Relaxed structures from a DFT study of C on N's site in ScAl7N8 (Cm)

They can include metastable forms and reference structures, such as a clean host or a free molecule. Learned potentials proposed many of the starting structures, and made any amorphous part.

A periodic cell (Al56CN63Sc8, charge +4, atomic moments summing to 0.6 μB), relaxed in r2SCAN:
128
Lattice="-10.0372 -6.3218 -0.0035 10.0372 -6.3218 0.0035 0.0141 -6.3218 10.9645" pbc="T T T"
Sc -0.13 -12.541 0.047
N 2.052 -9.484 0.004
Sc -0.099 -6.396 0.049
N 1.99 -6.352 0.014
N -8.088 -6.282 0.008
Al -4.977 -6.307 0.01
N -2.981 -6.33 0.02
Al 5.04 -6.344 0.003
N 7.081 -6.294 0.038
N -2.918 -3.157 0.001
N 2.031 -3.162 0.01
Al 2.606 -11.096 0.932
Al -7.525 -7.856 0.938
Al -2.671 -7.935 0.94
Al 2.61 -7.868 0.95
Al 2.538 -4.776 0.941
N -0.538 -1.635 0.947
Al -2.918 -11.003 0.97
Al 7.594 -7.933 0.958
N -5.625 -7.763 0.985
N 4.467 -7.811 0.987
N 4.476 -4.857 0.986
N -5.576 -4.831 0.98
Al -2.446 -4.712 0.951
N -0.544 -4.671 0.968
N -0.655 -8.32 1.119
C -0.812 -9.64 1.75
Al -5.036 -7.866 2.748
Al -4.965 -4.757 2.747
N -3.06 -4.756 2.748
Al 0.06 -4.7 2.742
Al 0.058 -1.626 2.73
N -3.15 -11.099 2.792
N 1.998 -11.059 2.75
N -8.087 -7.915 2.756
N -3.112 -7.885 2.754
N 1.968 -7.916 2.753
Al 5.073 -7.893 2.755
N 6.979 -7.894 2.752
Al 0.145 -7.787 2.824
Al 4.963 -4.781 2.788
N 1.964 -4.732 2.757
Al 0.206 -11.157 2.925
N -0.692 -9.518 3.208
N -0.616 -3.158 3.53
N -0.536 -12.654 3.631
Al -2.722 -9.486 3.638
Al 7.534 -9.488 3.648
N 4.391 -6.352 3.563
N -5.626 -6.308 3.554
Al -2.469 -12.665 3.665
Al 2.558 -12.68 3.666
Al -7.456 -9.481 3.667
N -5.527 -9.477 3.67
Al 2.63 -9.473 3.681
N 4.515 -9.485 3.661
Al -2.459 -6.311 3.662
N -0.525 -6.31 3.663
Al 2.533 -6.308 3.671
Sc -0.102 -9.474 5.407
N 1.975 -9.488 5.449
N -2.933 -12.651 5.48
Al 0.051 -12.658 5.541
N 1.98 -12.652 5.489
Sc 5.028 -12.637 5.495
N -7.967 -9.487 5.48
Al -4.996 -9.483 5.532
N -2.986 -9.483 5.49
Al 5.07 -9.489 5.516
N 7.021 -9.489 5.499
N -2.935 -6.325 5.479
Al 0.049 -6.314 5.539
N 1.981 -6.322 5.498
Sc 5.024 -6.338 5.497
Sc -0.002 -3.171 5.481
Al -2.467 -14.221 6.426
Al 2.564 -14.244 6.426
Al -7.471 -11.054 6.421
Al -2.462 -11.094 6.434
N -0.563 -11.132 6.447
Al 7.573 -11.079 6.429
Al 2.532 -11.047 6.416
Al -2.462 -7.876 6.437
Al 2.532 -7.926 6.42
N -0.581 -14.135 6.476
N -5.586 -10.978 6.471
N 4.416 -10.968 6.456
N -5.59 -7.993 6.475
N 4.417 -8.009 6.456
N -0.567 -7.834 6.461
N -0.58 -4.843 6.486
N -3.08 -14.24 8.234
Al 0.052 -14.196 8.211
N 1.946 -14.228 8.243
N -8.085 -11.075 8.235
Al -4.966 -11.059 8.227
N -3.054 -11.059 8.24
Al 0.045 -11.079 8.233
N 1.938 -11.094 8.229
Al 5.035 -11.053 8.214
N 6.955 -11.062 8.237
Al -4.966 -7.919 8.227
N -3.056 -7.913 8.245
Al 0.048 -7.905 8.239
N 1.938 -7.884 8.234
Al 5.035 -7.919 8.214
Al 0.061 -4.788 8.218
N -5.594 -9.488 9.023
N 4.376 -9.487 8.982
Al -2.497 -15.815 9.124
Al 2.59 -15.815 9.064
Al -2.498 -12.653 9.105
N -0.596 -12.657 9.067
Al 2.567 -12.651 9.139
Al -7.474 -12.646 9.139
Al 7.541 -12.641 9.106
Al -2.413 -9.488 9.135
N -0.501 -9.493 9.141
Al 2.498 -9.489 9.084
N -0.595 -6.334 9.079
N -0.545 -15.836 9.159
N 4.497 -12.651 9.154
N -5.544 -12.647 9.155
Al 0.256 -15.697 10.788
N -3.067 -15.796 10.938
Sc 4.851 -9.451 10.923
Sc -4.971 -9.485 10.952
Al 0.08 -9.485 10.961

A periodic cell (Al28CN31Sc4, charge +3), relaxed in r2SCAN:
64
Lattice="-5.0116 6.3218 5.4805 5.0116 6.3218 -5.4805 -5.0257 6.3218 -5.484" pbc="T T T"
Al 0.043 11.039 -8.239
Al -2.426 9.462 -7.396
N -0.567 9.467 -7.435
N -0.546 12.616 -7.298
Al -2.479 12.594 -7.243
Al -2.526 15.784 -7.247
N -3.037 6.374 -5.468
N -2.939 9.464 -5.515
Sc 0.114 9.477 -5.521
Al -4.972 15.813 -5.452
N 2.025 6.317 -5.439
N 2.373 9.385 -5.418
N -3.02 12.567 -5.44
N -3.032 15.798 -5.419
N -0.492 7.838 -4.49
Al -2.409 7.888 -4.546
N -5.701 10.554 -4.468
Al -2.411 11.046 -4.519
N -0.513 11.094 -4.482
Al -2.5 14.167 -4.537
N -5.581 14.283 -4.519
N -5.567 17.364 -4.533
Al 2.257 7.802 -4.344
Al 0.057 4.828 -2.819
Al -4.962 14.214 -2.754
N -3.076 4.713 -2.706
N 1.966 4.748 -2.735
N -3.101 7.903 -2.747
Al -4.964 10.97 -2.657
N -3.072 11.037 -2.727
Al 0.031 11.059 -2.669
N -3.062 14.21 -2.71
Al -0.015 7.89 -2.643
N 1.874 7.853 -2.571
Al -4.952 7.922 -2.465
N -0.469 3.19 -2.048
Al -2.357 3.136 -1.941
N -0.621 6.304 -1.876
N -5.543 12.612 -1.862
N -0.591 12.647 -1.869
Al -2.501 6.283 -1.841
N -5.643 9.462 -1.838
Al -2.444 9.49 -1.796
N -0.55 9.482 -1.794
Al -7.48 12.64 -1.804
Al -2.49 12.636 -1.839
Al 0.279 3.256 -0.367
Al -4.966 6.286 0.045
N -2.996 6.283 0.028
N -2.962 9.47 0.018
Al -4.982 12.64 -0.019
Sc -0.103 0.19 0.075
Sc -0.076 6.208 0.075
Sc -5.047 9.487 0.117
C -1.222 2.775 0.73
Al -2.441 7.912 0.94
Al -2.429 11.025 0.942
Al -7.529 11.105 0.938
Al -2.552 4.764 1.039
N -5.623 7.734 0.973
N -5.643 11.232 0.953
Al -4.941 7.835 2.691
N -3.042 7.868 2.741
N -3.073 4.722 2.813

A periodic cell (Al28CN31Sc4, charge +2, atomic moments summing to 0.6 μB), relaxed in r2SCAN:
64
Lattice="-5.0116 6.3218 5.4805 5.0116 6.3218 -5.4805 -5.0257 6.3218 -5.484" pbc="T T T"
Al 0.045 10.96 -8.213
N -0.619 9.431 -7.41
Al -2.637 15.75 -7.414
Al -2.497 9.452 -7.329
Al -2.449 12.582 -7.288
N -0.526 12.487 -7.202
N -3.026 6.339 -5.456
Sc -0.034 9.515 -5.473
N 2.062 9.489 -5.458
Al -4.952 9.67 -5.484
N -2.912 12.644 -5.462
Sc -4.974 12.766 -5.537
Al -4.95 15.85 -5.462
N -2.944 15.801 -5.527
N 2.036 6.333 -5.447
Sc -5.112 6.509 -5.361
N -3.013 9.487 -5.449
N -5.601 11.144 -4.573
N -0.549 7.787 -4.523
Al -2.433 7.882 -4.543
Al 2.341 7.923 -4.483
Al -2.445 11.088 -4.515
Al -2.429 14.209 -4.533
N -5.606 14.389 -4.495
N -5.57 17.359 -4.516
N -0.578 11.163 -4.413
C -5.656 8.496 -3.935
Al -4.955 11.098 -2.865
Al 0.058 4.708 -2.766
N -3.061 4.685 -2.737
N 1.961 4.715 -2.733
N -2.957 7.848 -2.687
Al -0.028 7.844 -2.735
N 1.866 7.813 -2.687
N -3.075 11.03 -2.705
Al 0.045 11.094 -2.672
Al -4.985 14.208 -2.739
N -3.064 14.213 -2.731
N -5.673 9.246 -2.568
Al -4.757 7.582 -2.519
N -0.593 6.255 -1.968
N -0.591 12.666 -1.854
Al -2.431 3.128 -1.82
N -0.513 3.139 -1.797
Al -2.43 6.225 -1.81
Al -2.403 9.477 -1.809
N -0.497 9.467 -1.809
Al -7.482 12.631 -1.809
N -5.547 12.573 -1.82
Al -2.484 12.639 -1.835
Sc -5.098 9.475 -0.167
N -3.031 6.331 0.01
N -3.019 9.487 -0.022
Al -4.957 12.614 0.006
Al -4.962 6.292 0.105
Al -2.453 4.773 0.937
Al -2.471 7.93 0.941
Al -2.457 11.025 0.941
Al -7.477 11.084 0.929
N -5.572 11.098 0.933
N -5.547 7.861 0.967
N -3.056 4.742 2.753
Al -4.951 7.891 2.757
N -3.057 7.87 2.759

A periodic cell (Al56CN63Sc8, charge +5), relaxed in r2SCAN:
128
Lattice="-10.0372 -6.3218 -0.0035 10.0372 -6.3218 0.0035 0.0141 -6.3218 10.9645" pbc="T T T"
Sc -0.139 -12.53 0.045
Sc -0.087 -6.371 0.04
N -8.089 -6.277 0.007
Al -4.983 -6.281 -0.003
N -2.971 -6.324 0.016
N 2.009 -6.344 0.017
N 7.028 -6.343 0.005
N 2.078 -3.158 0.009
Al -3.196 -11.078 0.925
Al 2.605 -11.09 0.927
Al -2.808 -7.925 0.936
Al 7.593 -7.94 0.947
Al -7.516 -7.838 0.938
Al 2.571 -4.777 0.939
N -0.533 -1.628 0.94
Al 2.605 -7.873 0.951
N 4.45 -7.828 0.986
N -5.591 -7.746 0.985
N 4.584 -4.867 0.975
N -5.58 -4.823 0.979
Al -2.436 -4.702 0.953
N -0.53 -4.658 0.965
N -0.576 -8.321 1.153
C -0.609 -9.522 1.8
N 1.992 -11.05 2.746
Al 5.075 -7.895 2.749
N 6.978 -7.888 2.742
Al -4.964 -4.743 2.745
N -3.06 -4.745 2.743
Al 0.078 -4.669 2.738
N 1.995 -4.721 2.749
Al 0.065 -1.617 2.724
N -3.134 -11.091 2.768
N -8.073 -7.905 2.753
N -3.109 -7.867 2.76
N 1.975 -7.896 2.761
Al -5.047 -7.841 2.76
Al 4.96 -4.782 2.818
Al 0.209 -11.178 2.935
Al 0.172 -7.695 2.872
N -0.64 -9.478 3.173
N -0.607 -3.141 3.526
N -0.54 -12.654 3.634
Al -2.827 -9.479 3.637
Al 7.538 -9.477 3.644
N 4.4 -6.352 3.564
N -5.627 -6.29 3.558
Al -2.47 -12.663 3.656
Al 2.56 -12.669 3.67
Al -7.446 -9.467 3.669
N -5.501 -9.466 3.672
Al 2.632 -9.464 3.683
N 4.511 -9.478 3.659
Al -2.459 -6.283 3.67
N -0.527 -6.253 3.684
Al 2.55 -6.295 3.682
Sc -0.111 -9.464 5.425
N 1.962 -9.479 5.443
Al 0.048 -12.654 5.545
N -2.932 -12.647 5.473
N 1.975 -12.646 5.486
Sc 5.026 -12.627 5.499
N -7.962 -9.483 5.474
Al -5.003 -9.479 5.548
N -2.978 -9.48 5.485
Al 5.07 -9.482 5.511
N 7.02 -9.482 5.492
Sc 10.037 -9.485 5.483
N -2.938 -6.316 5.48
N 1.98 -6.313 5.498
Sc 5.028 -6.339 5.501
Al 0.051 -6.294 5.556
Al -2.469 -14.219 6.423
Al 2.558 -14.238 6.423
Al -2.462 -11.096 6.431
N -0.567 -11.127 6.447
Al 7.57 -11.068 6.43
Al -7.472 -11.048 6.423
Al 2.528 -11.041 6.409
N 4.409 -10.959 6.448
Al -2.463 -7.864 6.434
Al 2.53 -7.918 6.418
N -0.584 -14.13 6.472
N -5.587 -10.977 6.471
N -5.596 -7.986 6.469
N 4.413 -8.004 6.451
N -0.569 -7.822 6.463
N -0.585 -4.828 6.491
N -3.081 -14.238 8.236
Al 0.046 -14.19 8.202
N 1.937 -14.229 8.24
N -8.091 -11.069 8.234
Al -4.963 -11.055 8.224
N -3.052 -11.058 8.236
Al 0.045 -11.072 8.229
N 1.934 -11.089 8.223
Al 5.03 -11.052 8.202
N 6.946 -11.062 8.236
Al -4.968 -7.922 8.217
N -3.058 -7.919 8.234
Al 0.047 -7.895 8.242
N 1.936 -7.876 8.23
Al 5.036 -7.911 8.204
Al 0.054 -4.784 8.217
N -5.594 -9.486 9.02
N 4.374 -9.481 8.961
Al -2.51 -15.818 9.128
N -0.564 -15.828 9.147
Al 2.593 -15.813 9.056
Al -2.494 -12.651 9.096
N -0.593 -12.65 9.067
N 4.477 -12.654 9.129
Al -7.478 -12.639 9.134
Al 2.556 -12.65 9.123
Al 7.53 -12.647 9.096
Al -2.408 -9.487 9.13
N -0.491 -9.486 9.142
Al 2.496 -9.483 9.063
N -0.603 -6.328 9.082
N -5.546 -12.642 9.151
Al 0.261 -15.696 10.743
Al 5.025 -12.725 10.923
Sc -4.964 -9.49 10.945
Sc 4.806 -9.428 10.894
N -3.07 -15.815 10.96
N 2.057 -15.805 10.962
N -2.899 -9.486 10.959
Al 0.098 -9.475 10.957

A periodic cell (Al28CN31Sc4, charge +5), relaxed in r2SCAN:
64
Lattice="-5.0116 6.3218 5.4805 5.0116 6.3218 -5.4805 -5.0257 6.3218 -5.484" pbc="T T T"
Al 0.048 11.028 -8.251
N -0.574 9.457 -7.472
Al -2.42 9.453 -7.439
Al -2.466 12.589 -7.273
N -0.533 12.597 -7.307
Al -2.531 15.766 -7.278
Al -4.633 9.541 -5.793
Sc 0.002 9.543 -5.567
N -2.843 9.451 -5.49
N -3.008 12.56 -5.456
Al -4.961 15.808 -5.456
N -3.012 6.377 -5.449
Sc 4.901 6.453 -5.4
N -3.023 15.786 -5.441
N 2.317 9.407 -5.222
N -5.828 10.621 -4.56
Al -2.509 14.166 -4.55
N -0.307 7.805 -4.504
Al -2.337 7.85 -4.528
Al -2.38 11.078 -4.507
N -0.479 11.136 -4.46
N -5.589 14.29 -4.532
N -5.57 17.344 -4.539
Al 1.79 7.705 -4.411
Al 0.07 4.8 -2.799
N -3.02 7.882 -2.75
N -3.081 11.024 -2.754
Al -4.972 14.199 -2.769
N -3.067 4.693 -2.691
N 1.966 4.732 -2.746
Al -4.956 10.959 -2.668
N -3.072 14.201 -2.707
N 1.904 7.839 -2.609
Al -0.008 7.881 -2.575
Al 0.022 11.057 -2.632
Al -4.835 7.867 -2.396
Al -2.336 3.116 -2.034
N -5.644 9.41 -1.955
N -0.457 3.15 -1.932
N -0.61 6.281 -1.87
N -5.563 12.576 -1.9
N -0.603 12.641 -1.856
Al -2.478 6.263 -1.828
Al -2.432 9.489 -1.797
N -0.548 9.476 -1.789
Al -7.493 12.646 -1.795
Al -2.497 12.619 -1.849
Al -5.014 12.54 -0.076
Al -4.997 6.329 0.039
N -3.047 6.345 0.002
N -2.993 9.472 -0.004
N -3.031 12.577 -0.01
Sc -0.067 6.242 0.072
Sc -5.079 9.472 0.062
C -1.373 3.083 0.615
Al -2.455 7.938 0.924
Al -2.443 11.008 0.924
Al -7.536 11.083 0.931
N -5.64 7.765 0.992
N -5.656 11.182 0.975
Al -2.734 4.906 1.081
Al -4.936 7.817 2.703
N -3.045 7.863 2.734
N -3.091 4.738 2.854

A periodic cell (Al28CN31Sc4, charge +5), relaxed in r2SCAN:
64
Lattice="-5.0116 6.3218 5.4805 5.0116 6.3218 -5.4805 -5.0257 6.3218 -5.484" pbc="T T T"
Al 0.072 10.977 -8.27
N -0.633 9.458 -7.488
Al -2.487 9.461 -7.433
Al -2.323 12.535 -7.291
N -0.4 12.544 -7.258
Al -2.818 15.9 -7.251
Al -4.808 9.763 -5.685
Sc -0.074 9.624 -5.575
N -3.037 6.355 -5.48
N -2.959 9.492 -5.507
N 2.017 9.46 -5.507
Sc -5.002 12.702 -5.491
N -2.928 12.663 -5.536
Sc 4.861 6.476 -5.416
Al -4.994 15.827 -5.423
N -3.045 15.808 -5.444
Al -2.387 7.886 -4.688
Al 1.761 7.867 -4.64
N -5.59 10.926 -4.555
N -0.344 7.807 -4.548
Al -2.445 11.128 -4.535
N -0.599 11.2 -4.451
Al -2.46 14.207 -4.537
N -5.624 14.341 -4.518
N -5.599 17.368 -4.549
C -6.281 8.398 -3.097
N 2.46 8.003 -2.879
Al 0.065 4.744 -2.806
N 1.965 4.768 -2.762
N -2.752 7.89 -2.76
Al -4.963 11.075 -2.839
Al -4.994 14.209 -2.765
N -3.056 4.678 -2.741
Al -0.607 7.877 -2.713
N -3.092 11.04 -2.743
Al 0.03 11.126 -2.721
N -3.088 14.201 -2.75
Al -4.55 7.655 -2.537
N -5.75 9.277 -2.198
N -0.515 3.143 -1.851
N -0.577 6.253 -1.938
N -5.585 12.565 -1.868
Al -2.51 12.648 -1.871
Al -7.509 12.652 -1.859
N -0.616 12.659 -1.873
Al -2.446 3.101 -1.847
Al -2.425 6.125 -1.764
N -0.457 9.492 -1.816
Al -2.396 9.593 -1.778
Sc -5.119 9.468 -0.076
Al -5.009 12.526 -0.078
N -2.994 6.294 0.019
N -3.022 9.474 -0.038
N -3.049 12.593 -0.033
Al -4.921 6.32 0.096
Al -2.466 4.691 0.928
Al -2.476 7.911 0.923
Al -2.477 11.03 0.911
Al -7.517 11.089 0.941
N -5.629 11.123 0.942
N -5.581 7.836 0.968
N -3.085 4.767 2.73
Al -4.963 7.878 2.729
N -3.078 7.882 2.725

A periodic cell (Al28CN31Sc4, charge +4, atomic moments summing to 0.6 μB), relaxed in r2SCAN:
64
Lattice="-5.0116 6.3218 5.4805 5.0116 6.3218 -5.4805 -5.0257 6.3218 -5.484" pbc="T T T"
Al 0.051 11.027 -8.232
Al -2.427 9.454 -7.397
N -0.573 9.46 -7.436
N -0.535 12.601 -7.289
Al -2.521 15.774 -7.253
Al -2.468 12.591 -7.248
Al -4.698 9.59 -5.792
N -2.902 9.454 -5.484
Sc 0.073 9.515 -5.532
N -3.018 6.37 -5.441
Sc -5.094 12.55 -5.399
N -3.011 12.564 -5.436
Al -4.96 15.803 -5.441
N -3.022 15.788 -5.42
N 2.335 9.41 -5.34
N -0.387 7.82 -4.486
Al -2.364 7.868 -4.525
N -5.761 10.584 -4.498
Al -2.396 11.061 -4.499
N -0.501 11.114 -4.458
Al -2.501 14.167 -4.525
N -5.582 14.284 -4.508
N -5.565 17.347 -4.524
Al 2.001 7.762 -4.398
Al 0.065 4.806 -2.788
N -3.068 4.7 -2.684
N 1.968 4.737 -2.726
N -3.047 7.886 -2.733
Al -4.964 10.955 -2.654
N -3.077 11.025 -2.727
Al -4.964 14.204 -2.744
N -3.063 14.207 -2.691
N 1.903 7.847 -2.591
Al -0.004 7.884 -2.602
Al 0.033 11.053 -2.641
Al -4.87 7.883 -2.399
N -0.466 3.164 -1.956
Al -2.358 3.127 -1.938
N -0.607 6.293 -1.861
N -5.635 9.424 -1.881
N -5.55 12.589 -1.867
Al -2.48 6.267 -1.82
Al -2.431 9.487 -1.784
N -0.542 9.476 -1.778
Al -7.483 12.638 -1.785
Al -2.491 12.622 -1.838
N -0.593 12.638 -1.848
N -3.02 6.317 0.029
N -2.974 9.466 0.018
Al -4.995 12.587 -0.035
N -3.006 12.595 0.021
Sc -0.1 0.148 0.091
Al -4.98 6.306 0.061
Sc -5.061 9.481 0.106
C -1.337 2.928 0.731
Al -2.445 7.924 0.95
Al -2.433 11.008 0.947
N -5.627 7.75 1
Al -7.527 11.087 0.953
N -5.644 11.205 0.984
Al -2.628 4.841 1.066
Al -4.938 7.828 2.718
N -3.077 4.728 2.84
N -3.043 7.862 2.754

A periodic cell (Al28CN31Sc4, charge +5), relaxed in HSE06:
64
Lattice="-5.0116 6.3218 5.4805 5.0116 6.3218 -5.4805 -5.0257 6.3218 -5.484" pbc="T T T"
Al 0.059 11.021 -8.282
Al -2.442 9.457 -7.471
N -0.601 9.482 -7.527
Al -2.746 15.781 -7.351
Al -2.493 12.596 -7.317
N -0.542 12.616 -7.339
Al -4.637 9.575 -5.734
Sc -0.189 9.498 -5.576
N -3.03 6.349 -5.471
N -2.814 9.456 -5.503
N 1.94 9.451 -5.492
N -3.024 12.584 -5.48
Al -4.971 15.793 -5.461
N -2.987 15.785 -5.503
Sc 4.913 6.419 -5.425
Al -2.492 14.177 -4.556
N -5.592 14.273 -4.552
N -5.586 17.333 -4.574
Al -2.35 7.822 -4.545
N -0.403 7.77 -4.484
Al 1.858 7.88 -4.54
Al -2.369 11.117 -4.523
N -0.471 11.179 -4.482
N -5.472 10.578 -4.349
C -5.555 9.407 -3.7
Al 0.043 4.733 -2.789
N 1.938 4.726 -2.765
Al -4.957 14.253 -2.785
N -3.06 4.698 -2.743
N 1.903 7.849 -2.698
N -2.968 7.873 -2.738
N -2.989 11.064 -2.718
Al 0.004 11.091 -2.668
N -3.06 14.217 -2.745
Al -4.769 7.759 -2.567
Al -0.019 7.832 -2.633
Al -4.811 11.237 -2.628
N -5.619 9.457 -2.321
N -0.586 6.242 -1.874
N -0.576 12.666 -1.868
Al -2.464 3.13 -1.822
N -0.511 3.117 -1.819
Al -2.45 6.229 -1.843
Al -2.383 9.482 -1.805
N -0.492 9.468 -1.813
Al -7.507 12.656 -1.833
N -5.566 12.669 -1.823
Al -2.452 12.684 -1.838
Sc -5.122 9.471 -0.085
Al -4.975 6.345 0.012
N -3 6.297 -0.008
N -3.042 9.463 -0.046
Al -4.999 12.565 -0.005
N -3.012 12.619 -0.005
Sc -0.083 6.226 0.064
Al -2.915 4.701 0.936
N -5.602 7.827 0.937
Al -2.471 7.916 0.906
Al -2.475 11.013 0.907
Al -7.516 11.069 0.926
N -5.618 11.103 0.943
Al -4.959 7.863 2.696
N -3.067 7.872 2.709
N -3.09 4.749 2.772

A periodic cell (Al28CN31Sc4, charge +4, net moment 1 μB), relaxed in HSE06:
64
Lattice="-5.0116 6.3218 5.4805 5.0116 6.3218 -5.4805 -5.0257 6.3218 -5.484" pbc="T T T"
Al 0.048 11 -8.257
N -0.612 9.461 -7.476
Al -2.465 9.444 -7.417
Al -2.496 12.585 -7.297
N -0.543 12.601 -7.326
Al -2.699 15.77 -7.336
Al -4.737 9.567 -5.669
N -3.05 6.329 -5.469
Al 0.045 6.286 -5.452
N -2.913 9.452 -5.483
Sc -0.124 9.481 -5.523
N 1.962 9.46 -5.507
N -3.037 12.584 -5.471
Al -4.971 15.776 -5.46
N -2.992 15.778 -5.485
N 2.058 6.334 -5.447
Sc 4.909 6.384 -5.432
Al -2.488 14.165 -4.551
N -5.587 17.306 -4.552
Al -2.401 7.828 -4.542
N -0.511 7.771 -4.479
Al 2.155 7.944 -4.495
Al -2.415 11.092 -4.52
N -0.551 11.159 -4.478
N -5.597 14.264 -4.533
N -5.643 10.61 -4.364
C -5.812 9.304 -3.731
Al 0.042 4.722 -2.777
Al -4.971 14.231 -2.761
N -3.065 4.692 -2.741
N 1.939 4.713 -2.746
Al -0.022 7.824 -2.67
N 1.886 7.834 -2.678
N -2.995 7.866 -2.721
N -3.034 11.043 -2.708
Al 0.017 11.069 -2.701
Al -4.866 11.158 -2.654
N -3.067 14.204 -2.741
Al -4.798 7.771 -2.558
N -5.679 9.418 -2.282
N -0.593 6.236 -1.874
N -0.584 12.64 -1.879
Al -2.468 3.121 -1.836
N -0.522 3.104 -1.817
Al -2.46 6.229 -1.833
Al -2.394 9.471 -1.801
N -0.501 9.455 -1.813
Al -7.502 12.633 -1.821
N -5.552 12.632 -1.81
Al -2.466 12.661 -1.839
Sc -5.12 9.465 -0.092
Al -4.958 6.301 0.039
N -2.99 6.277 0.012
N -3.037 9.461 -0.03
Sc -0.087 6.216 0.07
Al -2.651 4.676 0.948
N -5.592 7.813 0.94
Al -2.475 7.906 0.922
Al -2.47 11.004 0.93
Al -7.507 11.067 0.93
N -5.598 11.108 0.945
Al -4.96 7.848 2.707
N -3.066 7.859 2.729
N -3.087 4.733 2.765

A periodic cell (Al28CN31Sc4, charge +3), relaxed in HSE06:
64
Lattice="-5.0116 6.3218 5.4805 5.0116 6.3218 -5.4805 -5.0257 6.3218 -5.484" pbc="T T T"
Al 0.047 10.995 -8.255
N -0.615 9.452 -7.475
Al -2.469 9.446 -7.407
Al -2.501 12.591 -7.297
N -0.541 12.606 -7.342
Al -2.659 15.761 -7.347
Al -4.75 9.525 -5.618
N 1.924 9.496 -5.551
N -3.059 6.33 -5.474
N -2.909 9.459 -5.48
Sc -0.125 9.465 -5.511
N -3.035 12.585 -5.469
Al -4.967 15.767 -5.463
N -2.992 15.785 -5.484
Al 0.093 6.31 -5.431
N 2.113 6.399 -5.409
Sc 4.9 6.365 -5.44
Al -2.488 14.167 -4.557
Al -2.41 7.828 -4.539
N -0.544 7.764 -4.474
Al -2.418 11.093 -4.517
N -0.556 11.162 -4.483
N -5.594 14.248 -4.536
N -5.586 17.294 -4.549
Al 2.344 8.081 -4.426
N -5.671 10.609 -4.387
C -5.985 9.226 -3.773
N -3.063 4.699 -2.752
Al 0.041 4.713 -2.77
Al -4.972 14.22 -2.761
N 1.939 4.711 -2.741
Al -0.028 7.817 -2.676
N -2.99 7.873 -2.715
N -3.042 11.045 -2.703
Al -4.887 11.107 -2.677
Al 0.022 11.064 -2.708
N -3.067 14.207 -2.747
Al -4.804 7.791 -2.607
N 1.851 7.823 -2.649
N -5.698 9.394 -2.261
N -0.603 6.225 -1.87
N -0.586 12.635 -1.89
Al -2.471 3.128 -1.841
N -0.516 3.095 -1.806
Al -2.469 6.237 -1.831
Al -2.394 9.473 -1.801
N -0.506 9.457 -1.813
Al -7.49 12.628 -1.817
N -5.532 12.611 -1.808
Al -2.471 12.669 -1.827
Sc -5.114 9.461 -0.11
Al -4.959 6.303 0.027
N -2.999 6.288 0.014
N -3.031 9.474 -0.025
Sc -0.086 6.19 0.066
Al -2.622 4.669 0.941
N -5.591 7.817 0.936
Al -2.473 7.912 0.921
Al -2.466 11.024 0.935
Al -7.496 11.078 0.922
N -5.58 11.111 0.939
Al -4.962 7.847 2.704
N -3.065 7.856 2.732
N -3.086 4.736 2.766

A periodic cell (Al28CN31Sc4, charge +2, net moment 1 μB), relaxed in HSE06:
64
Lattice="-5.0116 6.3218 5.4805 5.0116 6.3218 -5.4805 -5.0257 6.3218 -5.484" pbc="T T T"
Al 0.047 11.058 -8.253
Al -2.422 9.474 -7.458
N -0.578 9.472 -7.512
Al -2.486 12.619 -7.281
N -0.545 12.632 -7.303
Al -2.535 15.791 -7.246
Al -4.671 9.511 -5.844
N -2.837 9.489 -5.55
Al 0.021 6.325 -5.475
N -3.058 6.37 -5.482
Sc -0.149 9.479 -5.522
N 1.932 9.451 -5.53
N -3.064 12.583 -5.468
N 2.017 6.347 -5.449
Al -5.002 15.809 -5.445
N -3.066 15.799 -5.425
Al -2.513 14.173 -4.553
N -0.553 7.798 -4.463
Al -2.438 7.868 -4.525
Al 2.295 7.959 -4.483
Al -2.426 11.093 -4.514
N -0.552 11.151 -4.454
N -5.578 14.238 -4.543
N -5.576 17.382 -4.542
C -5.691 8.774 -4.406
N -5.646 10.342 -4.417
Al 0.026 4.812 -2.796
Al -4.958 14.213 -2.774
N -3.072 4.731 -2.731
N 1.938 4.754 -2.75
N -3.103 7.906 -2.72
Al 0.004 7.881 -2.663
N 1.907 7.884 -2.659
N -3.085 11.037 -2.718
Al 0.03 11.073 -2.672
N -3.064 14.211 -2.734
Al -4.974 10.954 -2.617
Al -4.997 7.959 -2.548
N -0.516 3.175 -1.978
Al -2.462 3.147 -1.854
N -0.608 6.303 -1.852
N -5.55 12.615 -1.868
Al -2.502 6.291 -1.839
N -5.653 9.478 -1.76
Al -2.434 9.477 -1.801
N -0.538 9.481 -1.801
Al -7.488 12.639 -1.82
Al -2.496 12.647 -1.841
N -0.597 12.651 -1.85
Al -4.961 6.29 0.04
N -2.962 6.253 0.041
N -2.94 9.473 0.019
Sc -0.1 0.2 0.086
Sc -0.106 6.152 0.088
Sc -5.014 9.481 0.134
Al -2.439 7.894 0.935
Al -7.533 11.104 0.926
Al -2.435 11.055 0.933
Al -2.604 4.608 0.971
N -5.629 7.749 0.967
N -5.641 11.207 0.961
Al -4.984 7.835 2.699
N -3.073 7.873 2.732
N -3.068 4.722 2.788
